Relaxed structures: Fm-3m LiI(110) on F-43m TiNiSn(110)

1 cell of LiI(110) on 1 of TiNiSn(110), with [1-10] along [1-10]; the film is strained by −1.3% and −1.3% in the plane and +0.9% along its normal. The learned potential PET-MAD placed the film on the substrate, for up to three pairs of terminations. DFT then relaxed up to 6 Å on each side of the interface, with the rest of the substrate held and the rest of the film rigid, and the same atoms of each slab alone.

The interface (9 I, 9 Li, 11 Ni, 11 Sn and 11 Ti atoms), relaxed in r2SCAN+rVV10:
51
Lattice="4.1671 0 0 0 5.8931 0 0 0 53.76" pbc="T T F"
Sn 0.001 2.871 6.864
Ni 2.085 4.353 7.139
Ti 0.001 5.792 7.151
Sn 2.084 0.012 9.126
Ni 0 1.463 9.087
Ti 2.086 2.945 9.056
Ti 0.001 0.003 11.184
Sn 0 2.948 11.163
Ni 2.084 4.418 11.182
Sn 2.084 0 13.248
Ni 0 1.473 13.248
Ti 2.084 2.947 13.248
Ti 0 0 15.331
Sn 0 2.947 15.331
Ni 2.084 4.42 15.331
Sn 2.084 0 17.414
Ni 0 1.473 17.414
Ti 2.084 2.947 17.414
Ti 0 0 19.498
Sn 0 2.947 19.498
Ni 2.084 4.42 19.498
Sn 2.084 0 21.582
Ni 0 1.473 21.582
Ti 2.084 2.947 21.582
Ti 0 5.886 23.648
Sn 0 2.943 23.67
Ni 2.084 4.425 23.662
Sn 2.084 0.04 25.704
Ni 0.001 1.461 25.741
Ti 2.084 2.992 25.778
Ni 2.085 4.45 27.736
Ti 0.001 0.028 27.767
Sn 0.001 2.898 27.872
Li 2.085 2.68 29.851
I 2.086 5.757 29.988
I 0.007 2.787 32.114
Li 0.008 5.711 32.253
Li 2.092 2.799 34.209
I 2.092 5.744 34.239
I 0.01 2.795 36.371
Li 0.01 5.742 36.371
Li 2.093 2.795 38.5
I 2.093 5.742 38.5
I 0.01 2.795 40.629
Li 0.01 5.742 40.629
Li 2.094 2.795 42.64
I 2.092 5.734 42.731
I 0.012 2.8 44.782
Li 0.019 5.75 45.074
Li 2.095 2.804 46.593
I 2.1 5.743 47.026

The strained slab of Fm-3m LiI(110) alone (9 I and 9 Li atoms), relaxed in r2SCAN+rVV10:
18
Lattice="4.1671 0 0 0 5.8931 0 0 0 30.24" pbc="T T F"
I 2.099 5.757 6.594
Li 2.096 2.813 7.027
Li 0.015 5.764 8.548
I 0.014 2.815 8.838
I 2.098 5.755 10.888
Li 2.099 2.814 10.976
I 0.016 2.811 12.991
Li 0.016 5.758 12.991
Li 2.099 2.811 15.12
I 2.099 5.758 15.12
I 0.016 2.811 17.249
Li 0.016 5.758 17.249
Li 2.1 2.811 19.26
I 2.098 5.75 19.352
I 0.018 2.816 21.402
Li 0.025 5.766 21.694
Li 2.101 2.82 23.213
I 2.106 5.76 23.646
